Relaxed structures: Fm-3m NaI(110) on Im-3 IrP3(110)

3 cells of NaI(110) on 2 of IrP3(110), with [1-1-2] along [001]; the film is strained by +2.6% and +2.6% in the plane and −1.8% along its normal. The learned potential PET-MAD placed the film on the substrate, for up to three pairs of terminations. DFT then relaxed up to 6 Å on each side of the interface, with the rest of the substrate held and the rest of the film rigid, and the same atoms of each slab alone.

The interface (24 I, 32 Ir, 24 Na and 96 P atoms), relaxed in r2SCAN+rVV10:
176
Lattice="4.63 6.5479 0 -9.2601 6.5479 0 0 0 53.76" pbc="T T F"
Ir -5.734 6.607 7.031
Ir 1.211 6.607 7.031
P -2.92 3.401 7.644
P -6.832 8.446 7.57
P 0.113 8.446 7.57
P -5.235 9.949 7.644
P -6.838 4.897 7.962
P 0.107 4.897 7.962
P -1.164 2.177 8.839
P -4.564 6.794 8.847
P 2.382 6.794 8.847
P -3.479 8.725 8.839
P -8.208 5.834 9.5
P -1.263 5.834 9.5
Ir 1.155 1.664 9.557
P -5.569 3.976 9.635
P 1.376 3.976 9.635
Ir -3.417 4.891 9.597
Ir -1.16 8.212 9.557
Ir -5.732 11.438 9.597
P -2.391 3.036 10.505
P -6.005 7.76 10.453
P 0.941 7.76 10.453
P -4.706 9.584 10.505
P -6.896 4.879 11.194
P 0.049 4.879 11.194
P 0.033 1.418 11.623
P -3.629 6.042 11.624
P 3.316 6.042 11.624
P -2.282 7.966 11.623
Ir -1.157 3.274 12.434
Ir -5.788 6.548 12.434
Ir 1.157 6.548 12.434
Ir -3.473 9.822 12.434
P -2.346 5.139 13.223
P -7.942 7.047 13.223
P -0.997 7.047 13.223
P -4.661 11.686 13.223
P -2.346 1.659 13.655
P -4.661 8.207 13.655
P 0.031 3.523 14.443
P -5.627 5.344 14.443
P 1.318 5.344 14.443
P -2.284 10.071 14.443
P -3.633 2.569 15.232
P -5.948 9.117 15.232
P -0.997 0.705 15.307
Ir 1.157 1.637 15.269
Ir -3.473 4.911 15.269
Ir 3.473 4.911 15.269
P -3.312 7.253 15.307
Ir -1.157 8.185 15.269
P -1.318 4.478 16.096
P -6.976 6.298 16.096
P -0.031 6.298 16.096
P -3.633 11.025 16.096
P -2.284 1.615 16.884
P -4.599 8.163 16.884
P 0.997 2.775 17.316
P -4.599 4.683 17.316
P 2.346 4.683 17.316
P -1.318 9.323 17.316
Ir -1.157 3.274 18.105
Ir -5.788 6.548 18.105
Ir 1.157 6.548 18.105
Ir -3.473 9.822 18.105
P -3.312 3.773 18.893
P -6.976 8.412 18.893
P -0.031 8.412 18.893
P -5.627 10.321 18.893
P -6.976 4.933 19.325
P -0.031 4.933 19.325
P -0.997 2.07 20.114
P -4.599 6.797 20.114
P 2.346 6.797 20.114
P -3.312 8.618 20.114
Ir 1.157 1.637 20.94
Ir -3.473 4.911 20.94
Ir 3.473 4.911 20.94
P -8.264 5.843 20.902
P -1.318 5.843 20.902
Ir -1.157 8.185 20.94
P -5.627 3.979 20.978
P 1.318 3.979 20.978
P -2.346 3.025 21.766
P -5.949 7.751 21.766
P 0.997 7.751 21.766
P -4.661 9.572 21.766
P -6.914 4.889 22.555
P 0.031 4.889 22.555
P 0.031 1.409 22.987
P -3.633 6.049 22.987
P 3.312 6.049 22.987
P -2.284 7.957 22.987
Ir -1.158 3.264 23.786
Ir -5.789 6.543 23.756
Ir 1.156 6.542 23.765
Ir -3.472 9.811 23.774
P -2.344 5.142 24.591
P -7.941 7.042 24.589
P -0.996 7.045 24.595
P -4.661 11.688 24.586
P -4.676 8.214 24.998
P 2.268 8.214 25.017
P -5.607 5.287 25.684
P 1.329 5.294 25.707
P 0.03 3.459 25.792
P -2.263 10.002 25.759
P -3.627 2.621 26.605
Ir -3.513 4.96 26.63
Ir 3.436 4.952 26.636
P -5.953 9.157 26.576
P -1.032 0.754 26.72
P -3.349 7.31 26.703
Ir -8.079 8.18 26.662
Ir -1.134 8.189 26.671
P -1.344 4.489 27.436
P -6.823 6.155 27.357
P 0.109 6.165 27.376
P -3.638 11.008 27.371
P -4.652 8.324 28.242
P -2.315 1.774 28.272
P -5.102 4.982 28.542
P 1.861 4.942 28.573
P 0.991 2.898 28.674
P -1.358 9.458 28.693
Ir -1.134 3.364 29.347
Ir -3.493 9.937 29.278
Na 1.13 6.82 30.758
I -1.902 5.518 31.038
Na -6.78 8.996 31.174
Na -5.093 4.59 31.347
I -0.653 1.482 31.508
I -3.718 10.203 31.898
I -5.91 6.844 33.44
I 0.207 8.946 33.439
I 1.751 4.686 33.466
Na -2.765 7.752 33.529
Na -1.316 3.64 33.563
Na -4.517 12.471 33.753
Na -5.216 4.622 35.724
Na 0.998 6.834 35.726
Na -6.703 9.065 35.715
I -0.559 1.461 35.849
I -2.121 5.732 35.773
I -3.637 10.121 35.83
Na -1.331 3.582 37.999
I 1.756 4.673 37.999
I -5.961 6.856 37.999
Na -2.874 7.947 37.999
I 0.212 9.039 37.999
Na -4.418 12.313 37.999
I -0.559 1.399 40.216
Na -5.189 4.673 40.216
I -2.103 5.765 40.216
Na 0.984 6.856 40.216
Na -6.733 9.039 40.216
I -3.646 10.13 40.216
Na -1.331 3.582 42.432
I 1.756 4.673 42.432
I -5.961 6.856 42.432
Na -2.874 7.947 42.432
I 0.212 9.039 42.432
Na -4.418 12.313 42.432
I -0.557 1.4 44.623
I -2.1 5.765 44.623
I -3.644 10.131 44.623
Na -5.181 4.676 44.748
Na 0.992 6.858 44.748
Na -6.724 9.041 44.748
Na -1.325 3.586 46.619
Na -2.868 7.951 46.619
Na -4.411 12.316 46.619
I 1.762 4.673 46.87
I -5.954 6.855 46.87
I 0.219 9.038 46.87

The strained slab of Fm-3m NaI(110) alone (24 I and 24 Na atoms), relaxed in r2SCAN+rVV10:
48
Lattice="4.63 6.5479 0 -9.2601 6.5479 0 0 0 28.8" pbc="T T F"
I -0.556 1.36 6.645
I -2.1 5.725 6.645
I -3.643 10.09 6.645
Na -5.19 4.638 6.911
Na 0.983 6.821 6.911
Na -6.734 9.003 6.911
Na -1.331 3.543 8.761
Na -2.875 7.908 8.761
Na -4.418 12.273 8.761
I 1.755 4.637 8.908
I -5.962 6.819 8.908
I 0.212 9.002 8.908
I -0.561 1.361 11.077
Na -5.194 4.636 11.117
I -2.105 5.726 11.077
Na 0.98 6.819 11.117
Na -6.737 9.001 11.117
I -3.648 10.092 11.077
Na -1.334 3.544 13.284
I 1.752 4.635 13.284
I -5.964 6.818 13.284
Na -2.878 7.909 13.284
I 0.209 9.001 13.284
Na -4.421 12.275 13.284
I -0.563 1.362 15.5
Na -5.193 4.636 15.5
I -2.106 5.727 15.5
Na 0.981 6.818 15.5
Na -6.736 9.001 15.5
I -3.649 10.092 15.5
Na -1.334 3.544 17.717
I 1.752 4.635 17.717
I -5.964 6.818 17.717
Na -2.878 7.909 17.717
I 0.209 9.001 17.717
Na -4.421 12.275 17.717
I -0.56 1.362 19.908
I -2.103 5.728 19.908
I -3.647 10.093 19.908
Na -5.184 4.638 20.033
Na 0.989 6.821 20.033
Na -6.728 9.003 20.033
Na -1.328 3.548 21.904
Na -2.871 7.913 21.904
Na -4.415 12.278 21.904
I 1.759 4.635 22.155
I -5.958 6.817 22.155
I 0.216 9 22.155
